Relaxed point defects in W2TeSe3 (P63/mmc)

Each is one defect in a periodic cell, named by the atoms that it adds and removes. Nearby atoms may have rearranged, and its site needn't be the most stable one. Unless it was free, the lattice is the bulk crystal's, which may come from another functional.

Se in place of one W atom (Se37Te12W23, charge -7, atomic moments summing to 0.9 μB), relaxed in r2SCAN+rVV10:
72
Lattice="10.0692 5.8135 0 0 11.627 0 0 0 13.54" pbc="T T T"
Te 6.626 3.886 1.55
Te 3.345 9.646 1.522
Te 9.909 9.844 1.464
Se 1.782 12.397 1.615
Se 4.934 6.739 1.687
Se 1.599 6.833 1.717
Se 8.266 6.765 1.742
Se 5.036 12.559 1.698
Se 8.33 12.671 1.682
Se 9.997 15.514 1.735
Se 3.258 3.822 1.764
Se 6.67 9.625 1.768
Se 0.773 2.368 3.383
W 8.347 4.839 3.387
W 4.902 4.876 3.385
W 1.593 4.968 3.384
W 3.312 7.689 3.383
W 6.558 7.662 3.383
W 1.639 10.556 3.386
W 5.036 10.655 3.384
W 8.236 10.826 3.385
W 3.378 13.409 3.386
W 6.661 13.517 3.384
W 9.985 13.596 3.386
Se 3.257 3.82 5.007
Se 8.269 6.766 5.026
Se 6.67 9.623 5.001
Se 9.999 15.513 5.038
Se 4.935 6.739 5.082
Se 1.603 6.831 5.052
Se 5.038 12.558 5.071
Se 8.331 12.671 5.089
Te 6.625 3.883 5.221
Te 3.345 9.642 5.246
Se 1.785 12.397 5.155
Te 9.91 9.838 5.302
Se 1.722 4.834 8.273
Se 5.081 10.653 8.267
Se 8.432 16.466 8.269
Te 0.066 7.761 8.409
Te 6.777 7.758 8.399
Te 3.425 13.575 8.408
Se 3.35 7.789 8.525
Se 10.065 7.788 8.52
Se 6.71 13.603 8.518
Se 5.095 4.817 8.559
Se 1.736 10.624 8.562
Se 8.447 10.626 8.564
W 1.618 0.96 10.155
W 0.257 3.955 10.156
W 3.213 4.064 10.155
W 1.812 6.525 10.154
W 8.525 6.533 10.155
W 4.979 6.777 10.155
W 3.622 9.774 10.155
W 6.559 9.87 10.153
W 5.175 12.343 10.152
W 8.33 12.589 10.155
W 6.974 15.582 10.155
W 9.91 15.69 10.157
Se 5.097 4.816 11.749
Se 1.74 10.625 11.748
Se 8.446 10.625 11.747
Se 3.351 7.787 11.785
Se 10.067 7.785 11.791
Se 6.71 13.601 11.79
Te 0.066 7.759 11.901
Te 6.778 7.758 11.91
Te 3.426 13.572 11.899
Se 1.727 4.833 12.037
Se 5.086 10.651 12.04
Se 8.435 16.464 12.042

Te in place of one W atom (Se36Te13W23, charge -2), relaxed in r2SCAN+rVV10:
72
Lattice="10.0692 5.8135 0 0 11.627 0 0 0 13.54" pbc="T T T"
Se 5.373 12.396 1.411
Te 6.601 3.847 1.61
Te 0.03 3.855 1.558
Te 3.322 9.796 1.607
Se 1.526 0.919 1.728
Se 3.321 4.029 1.727
Se 8.308 6.752 1.714
Se 1.658 6.869 1.719
Se 4.993 6.874 1.684
Se 6.763 9.637 1.73
Se 8.457 12.573 1.725
Se 9.967 15.491 1.686
W 8.378 4.851 3.384
W 1.669 4.983 3.384
W 4.928 5.041 3.386
W 6.665 7.727 3.384
W 9.941 7.683 3.384
W 3.346 7.758 3.384
W 1.456 10.648 3.386
W 5.198 10.702 3.384
W 8.392 10.657 3.386
Te 3.842 13.29 3.382
W 6.757 13.391 3.384
W 10.054 13.612 3.384
Se 1.526 0.918 5.043
Se 3.322 4.029 5.043
Se 1.66 6.869 5.05
Se 6.763 9.636 5.039
Se 8.458 12.574 5.043
Se 8.309 6.751 5.055
Se 4.994 6.876 5.085
Se 9.966 15.488 5.083
Te 6.601 3.846 5.159
Te 0.031 3.854 5.21
Te 3.323 9.796 5.162
Se 5.379 12.393 5.357
Te 0.004 7.749 8.317
Te 6.716 7.748 8.316
Te 3.358 13.564 8.301
Se 0.003 1.94 8.494
Se 1.678 4.841 8.494
Se 5.04 4.84 8.498
Se 8.387 4.842 8.494
Se 3.357 7.756 8.494
Se 1.684 10.655 8.499
Se 5.03 10.65 8.5
Se 8.399 10.653 8.495
Se 6.716 13.573 8.501
W 1.64 0.947 10.153
W 0.009 3.871 10.152
W 3.356 3.921 10.153
W 1.729 6.751 10.154
W 4.99 6.758 10.155
W 8.443 6.753 10.154
W 3.359 9.683 10.155
W 6.715 9.738 10.155
W 5.08 12.569 10.153
W 8.35 12.569 10.155
W 6.72 15.504 10.155
W 10.068 15.554 10.155
Se 0.004 1.941 11.811
Se 1.677 4.839 11.812
Se 5.041 4.84 11.81
Se 8.387 4.842 11.816
Se 3.356 7.756 11.815
Se 1.685 10.655 11.809
Se 5.03 10.652 11.806
Se 8.402 10.651 11.811
Se 6.715 13.572 11.806
Te 0.004 7.75 11.992
Te 6.716 7.749 11.992
Te 3.359 13.563 12.004

Te in place of one W atom (Se36Te13W23, charge -1, atomic moments summing to 0.9 μB), relaxed in r2SCAN+rVV10:
72
Lattice="10.0692 5.8135 0 0 11.627 0 0 0 13.54" pbc="T T T"
Se 5.348 12.412 1.45
Te 0.058 3.839 1.59
Te 6.623 3.843 1.584
Te 3.336 9.776 1.582
Se 1.515 0.898 1.718
Se 3.332 4.051 1.717
Se 8.287 6.744 1.708
Se 1.654 6.89 1.71
Se 4.998 6.864 1.693
Se 6.763 9.649 1.72
Se 8.448 12.566 1.717
Se 9.977 15.491 1.694
W 8.374 4.846 3.384
W 1.722 5.03 3.384
W 4.973 5.014 3.385
W 9.93 7.616 3.384
W 6.66 7.748 3.384
W 3.346 7.761 3.384
W 1.5 10.622 3.385
W 5.179 10.679 3.384
W 8.382 10.661 3.385
Te 3.788 13.313 3.385
W 6.767 13.42 3.384
W 10.037 13.605 3.384
Se 6.763 9.648 5.047
Se 1.514 0.898 5.053
Se 3.332 4.052 5.054
Se 8.289 6.744 5.06
Se 1.656 6.89 5.059
Se 4.998 6.865 5.076
Se 8.448 12.567 5.051
Se 9.976 15.49 5.074
Te 0.057 3.839 5.179
Te 6.623 3.842 5.185
Te 3.336 9.776 5.186
Se 5.351 12.41 5.318
Te 3.355 1.939 8.304
Te 0.002 7.751 8.318
Te 6.714 7.75 8.318
Se 0.001 1.942 8.496
Se 1.676 4.842 8.495
Se 5.038 4.842 8.5
Se 8.386 4.843 8.494
Se 3.355 7.757 8.495
Se 1.683 10.656 8.5
Se 5.029 10.653 8.502
Se 8.401 10.652 8.496
Se 6.714 13.573 8.502
W 1.637 0.947 10.154
W 0.007 3.872 10.153
W 3.354 3.923 10.154
W 6.719 3.878 10.154
W 1.727 6.754 10.154
W 4.988 6.759 10.155
W 8.44 6.754 10.153
W 3.358 9.684 10.154
W 6.715 9.74 10.154
W 5.077 12.571 10.153
W 8.349 12.569 10.154
W 10.066 15.556 10.154
Se 0.001 1.942 11.811
Se 1.675 4.842 11.811
Se 5.039 4.842 11.808
Se 8.385 4.844 11.814
Se 3.354 7.757 11.814
Se 1.683 10.655 11.808
Se 5.029 10.654 11.805
Se 8.401 10.652 11.811
Se 6.714 13.572 11.805
Te 3.356 1.938 12.003
Te 0.001 7.751 11.991
Te 6.714 7.751 11.991

Te in place of one W atom (Se36Te13W23, charge +1, atomic moments summing to 0.9 μB), relaxed in r2SCAN+rVV10:
72
Lattice="10.0692 5.8135 0 0 11.627 0 0 0 13.54" pbc="T T T"
Te 6.661 15.467 1.531
Te 0.057 3.827 1.587
Te 3.344 9.757 1.583
Se 3.305 4.148 1.66
Se 8.307 6.72 1.698
Se 5.017 6.84 1.711
Se 1.647 6.901 1.689
Se 6.809 9.601 1.687
Se 5.244 12.4 1.651
Se 1.544 12.514 1.746
Se 8.442 12.552 1.711
Se 9.977 15.467 1.696
W 8.367 4.83 3.384
W 5.013 4.967 3.385
W 1.699 5.067 3.384
W 9.937 7.592 3.385
W 3.336 7.745 3.384
W 6.698 7.733 3.384
W 1.485 10.622 3.383
W 5.24 10.554 3.385
W 8.377 10.643 3.385
W 6.806 13.475 3.384
W 10.038 13.575 3.384
Te 3.761 13.776 3.386
Se 1.54 12.513 5.026
Se 3.304 4.149 5.111
Se 8.307 6.719 5.07
Se 5.017 6.842 5.058
Se 1.648 6.9 5.078
Se 6.808 9.6 5.082
Se 5.244 12.399 5.117
Se 8.443 12.553 5.057
Se 9.977 15.467 5.071
Te 0.056 3.828 5.182
Te 3.343 9.757 5.184
Te 6.662 15.467 5.237
Te 6.71 7.747 8.322
Te 3.352 13.561 8.309
Te 10.066 13.563 8.322
Se 1.671 4.841 8.499
Se 5.036 4.838 8.502
Se 8.384 4.84 8.498
Se 3.352 7.757 8.498
Se 10.066 7.752 8.497
Se 8.398 10.648 8.498
Se 1.679 10.654 8.5
Se 5.029 10.653 8.5
Se 6.709 13.565 8.501
W 1.632 0.943 10.154
W 0.003 3.869 10.154
W 3.351 3.92 10.153
W 1.723 6.754 10.154
W 4.984 6.757 10.154
W 8.436 6.752 10.154
W 3.356 9.687 10.154
W 6.711 9.737 10.154
W 5.075 12.567 10.153
W 8.344 12.565 10.153
W 6.713 15.498 10.153
W 10.065 15.553 10.154
Se 1.671 4.841 11.807
Se 5.036 4.838 11.804
Se 8.382 4.84 11.809
Se 3.352 7.759 11.811
Se 10.066 7.752 11.81
Se 8.397 10.649 11.808
Se 1.68 10.653 11.808
Se 5.029 10.653 11.808
Se 6.708 13.565 11.806
Te 3.352 1.934 11.998
Te 6.71 7.747 11.986
Te 10.066 13.563 11.986

W in place of one Se atom (Se35Te12W25, charge -2, atomic moments summing to 1.6 μB), relaxed in r2SCAN+rVV10:
72
Lattice="10.0692 5.8135 0 0 11.627 0 0 0 13.54" pbc="T T T"
Te 0.094 3.805 1.535
Te 6.639 3.882 1.476
Te 3.309 9.694 1.566
Se 8.438 12.554 1.639
Se 1.741 6.746 1.687
Se 8.333 6.792 1.73
Se 5.04 6.878 1.679
Se 6.702 9.707 1.686
Se 1.574 12.504 1.679
Se 4.957 12.636 1.715
Se 10.019 15.464 1.707
W 3.872 3.505 2.082
W 1.837 4.824 3.29
W 8.349 10.684 3.33
W 6.784 13.461 3.31
W 10.059 13.517 3.337
W 8.372 4.851 3.36
W 5.07 5.116 3.439
W 10.048 7.598 3.387
W 3.389 7.708 3.383
W 6.673 7.805 3.383
W 1.538 10.661 3.394
W 5.068 10.691 3.365
W 3.112 13.283 3.493
Se 3.425 3.793 4.937
Se 1.692 6.741 4.99
Se 8.326 6.766 5.024
Se 6.72 9.729 5.021
Se 5.051 12.585 5.013
Se 8.415 12.565 5.005
Se 9.997 15.43 5.009
Te 0.051 3.861 5.131
Se 5.033 6.937 5.171
Te 3.328 9.702 5.198
Se 1.477 12.469 5.215
Te 6.696 15.456 5.191
Te 3.356 1.963 8.318
Te 6.716 7.783 8.326
Te 10.066 13.585 8.318
Se 1.672 4.867 8.501
Se 5.039 4.865 8.501
Se 8.382 4.866 8.501
Se 3.355 7.787 8.502
Se 10.067 7.784 8.506
Se 1.683 10.679 8.514
Se 5.027 10.688 8.511
Se 8.399 10.682 8.508
Se 6.707 13.592 8.517
W 1.633 0.976 10.163
W 0.004 3.899 10.165
W 6.714 3.902 10.166
W 3.354 3.952 10.16
W 1.725 6.782 10.16
W 4.986 6.783 10.156
W 8.439 6.778 10.161
W 3.362 9.712 10.168
W 6.711 9.773 10.167
W 5.071 12.6 10.175
W 8.348 12.597 10.168
W 10.062 15.573 10.161
Se 1.674 4.872 11.822
Se 5.032 4.87 11.818
Se 8.385 4.868 11.821
Se 3.356 7.78 11.82
Se 10.064 7.779 11.82
Se 1.681 10.68 11.815
Se 5.027 10.683 11.828
Se 8.401 10.679 11.823
Se 6.712 13.598 11.828
Te 3.349 1.984 12.026
Te 0.004 7.774 12.004
Te 6.713 7.774 11.996

W in place of one Se atom (Se35Te12W25, charge +1, atomic moments summing to 0.8 μB), relaxed in r2SCAN+rVV10:
72
Lattice="10.0692 5.8135 0 0 11.627 0 0 0 13.54" pbc="T T T"
Te 0.068 3.834 1.487
Te 3.353 9.679 1.529
Te 6.643 15.451 1.489
W 3.26 3.719 1.715
Se 1.694 6.77 1.714
Se 5.015 6.77 1.692
Se 8.374 6.763 1.687
Se 6.719 9.674 1.686
Se 1.684 12.571 1.708
Se 5.021 12.586 1.722
Se 8.404 12.572 1.69
Se 10.06 15.479 1.689
W 4.884 4.822 3.308
W 6.709 7.744 3.342
W 8.371 10.654 3.341
W 8.404 16.467 3.329
W 1.794 4.832 3.364
W 3.36 7.7 3.367
W 10.056 7.667 3.355
W 1.614 10.658 3.366
W 5.089 10.659 3.364
W 3.351 13.517 3.422
W 6.726 13.476 3.364
W 10.057 13.553 3.353
Se 8.356 6.746 4.988
Se 1.681 6.803 5.035
Se 5.037 6.772 5.004
Se 6.735 9.662 5.004
Se 1.626 12.553 5.046
Se 8.415 12.564 5.005
Se 10.035 15.479 5.002
Se 3.364 3.837 5.111
Se 5.08 12.555 5.059
Te 0.005 3.832 5.195
Te 6.681 3.856 5.182
Te 3.356 9.685 5.207
Te 0.001 7.78 8.339
Te 6.716 7.779 8.339
Te 3.36 1.957 8.353
Se 0.006 1.966 8.531
Se 1.671 4.871 8.518
Se 5.048 4.869 8.524
Se 8.386 4.866 8.526
Se 3.359 7.791 8.522
Se 1.687 10.689 8.537
Se 5.032 10.691 8.534
Se 8.402 10.678 8.527
Se 6.711 13.595 8.532
W 1.638 0.977 10.198
W 0.009 3.899 10.183
W 6.718 3.899 10.186
W 3.357 3.958 10.168
W 1.728 6.786 10.173
W 4.991 6.788 10.176
W 8.438 6.78 10.181
W 3.364 9.717 10.187
W 0 9.766 10.183
W 6.715 9.766 10.182
W 5.083 12.601 10.197
W 8.352 12.596 10.18
Se 1.685 4.876 11.828
Se 5.034 4.872 11.829
Se 8.389 4.869 11.838
Se 3.357 7.782 11.833
Se 10.063 7.783 11.839
Se 1.685 10.679 11.84
Se 5.035 10.681 11.842
Se 8.4 10.679 11.834
Se 6.724 13.594 11.839
Te 3.359 2 12.033
Te 0.005 7.775 12.014
Te 6.713 7.776 12.013

W in place of one Se atom (Se35Te12W25, charge -3, atomic moments summing to 0.8 μB), loosely relaxed in r2SCAN+rVV10:
72
Lattice="10.0692 5.8135 0 0 11.627 0 0 0 13.54" pbc="T T T"
Te 6.642 3.873 1.428
Te 0.095 3.805 1.536
Te 3.31 9.688 1.561
Se 8.434 12.56 1.627
Se 1.739 6.746 1.682
Se 8.334 6.788 1.725
Se 5.041 6.862 1.684
Se 6.699 9.701 1.687
Se 1.577 12.506 1.675
Se 4.956 12.639 1.696
Se 10.015 15.471 1.707
W 3.911 3.504 2.092
W 1.858 4.819 3.279
W 8.345 10.696 3.323
W 6.782 13.468 3.296
W 10.05 13.519 3.332
W 8.368 4.855 3.364
W 5.072 5.097 3.448
W 10.048 7.59 3.384
W 3.39 7.701 3.381
W 6.679 7.792 3.383
W 1.548 10.663 3.391
W 5.062 10.692 3.362
W 3.111 13.304 3.487
Se 3.422 3.797 4.965
Se 1.687 6.739 4.986
Se 8.329 6.765 5.028
Se 6.719 9.728 5.013
Se 5.049 12.591 5.004
Se 8.409 12.569 5.002
Se 10 15.434 5.005
Te 0.053 3.863 5.123
Se 5.034 6.934 5.176
Te 3.332 9.698 5.197
Se 1.481 12.472 5.214
Te 6.704 15.446 5.198
Te 3.353 1.969 8.321
Te 6.71 7.781 8.339
Te 10.062 13.585 8.324
Se 1.673 4.866 8.499
Se 5.036 4.858 8.493
Se 8.378 4.863 8.5
Se 3.354 7.789 8.497
Se 10.066 7.784 8.501
Se 1.681 10.682 8.522
Se 5.024 10.693 8.514
Se 8.404 10.686 8.511
Se 6.7 13.595 8.516
W 1.628 0.985 10.168
W 0.008 3.893 10.165
W 6.708 3.902 10.169
W 3.362 3.953 10.165
W 1.735 6.782 10.158
W 4.967 6.765 10.157
W 8.447 6.771 10.161
W 3.364 9.71 10.17
W 6.713 9.787 10.168
W 5.068 12.607 10.181
W 8.338 12.6 10.172
W 10.055 15.577 10.166
Se 1.676 4.873 11.825
Se 5.029 4.862 11.837
Se 8.38 4.869 11.827
Se 3.353 7.779 11.829
Se 10.062 7.779 11.829
Se 1.682 10.682 11.815
Se 5.026 10.685 11.829
Se 8.406 10.679 11.824
Se 6.71 13.602 11.844
Te 3.356 1.993 12.047
Te 0.004 7.772 12.003
Te 6.709 7.771 11.984

W in place of one Te atom (Se36Te11W25, charge -2, atomic moments summing to 1.6 μB), loosely relaxed in r2SCAN+rVV10:
72
Lattice="10.0692 5.8135 0 0 11.627 0 0 0 13.54" pbc="T T T"
Te 3.329 9.685 1.499
Te 6.738 15.491 1.492
Se 0.001 9.755 1.612
Se 1.674 1.106 1.678
Se 3.415 3.84 1.678
Se 1.641 6.691 1.672
Se 5.033 6.755 1.702
Se 8.392 6.916 1.676
Se 6.644 9.658 1.669
Se 8.428 12.492 1.667
Se 5.029 12.576 1.711
W 0.008 4.561 2.102
W -0.001 2.069 3.28
W 8.453 4.907 3.298
W 3.33 7.686 3.336
W 1.608 10.727 3.299
W 6.741 13.497 3.337
W 10.065 13.66 3.289
W 3.4 1.972 3.373
W 5.031 4.826 3.359
W 6.649 7.793 3.36
W 5.037 10.642 3.362
W 1.99 4.805 3.484
W 8.087 10.594 3.47
Se 8.412 6.844 4.938
Se 1.639 1.032 4.95
Se 1.645 6.825 4.994
Se 5.009 6.762 4.999
Se 0.002 9.74 4.965
Se 5.06 12.575 4.999
Se 8.424 12.615 4.985
Se 3.526 3.785 5.17
Te 0.003 3.966 5.187
Se 6.545 9.593 5.163
Te 3.283 9.693 5.16
Te 6.789 15.5 5.161
Te 0.001 7.734 8.316
Te 6.717 7.725 8.314
Te 3.355 13.539 8.313
Se -0.001 1.925 8.492
Se 1.673 4.822 8.486
Se 5.044 4.82 8.498
Se 3.353 7.737 8.5
Se 1.679 10.638 8.502
Se 5.026 10.633 8.495
Se 8.396 10.637 8.493
Se 6.715 13.55 8.495
Se 8.389 16.452 8.5
W 0.006 3.856 10.146
W 3.349 3.909 10.149
W 1.723 6.723 10.156
W 4.993 6.737 10.154
W 8.442 6.738 10.159
W 3.356 9.671 10.156
W 6.714 9.719 10.151
W 5.084 12.547 10.152
W 8.348 12.548 10.157
W 1.63 12.556 10.158
W 6.72 15.48 10.156
W 10.067 15.536 10.161
Se 0 1.936 11.821
Se 1.664 4.813 11.821
Se 5.038 4.82 11.807
Se 3.355 7.733 11.809
Se 1.682 10.64 11.814
Se 5.033 10.637 11.809
Se 8.406 10.627 11.814
Se 6.713 13.548 11.811
Se 8.387 16.453 11.817
Te 0.002 7.725 12
Te 6.713 7.734 11.995
Te 3.36 13.549 11.991
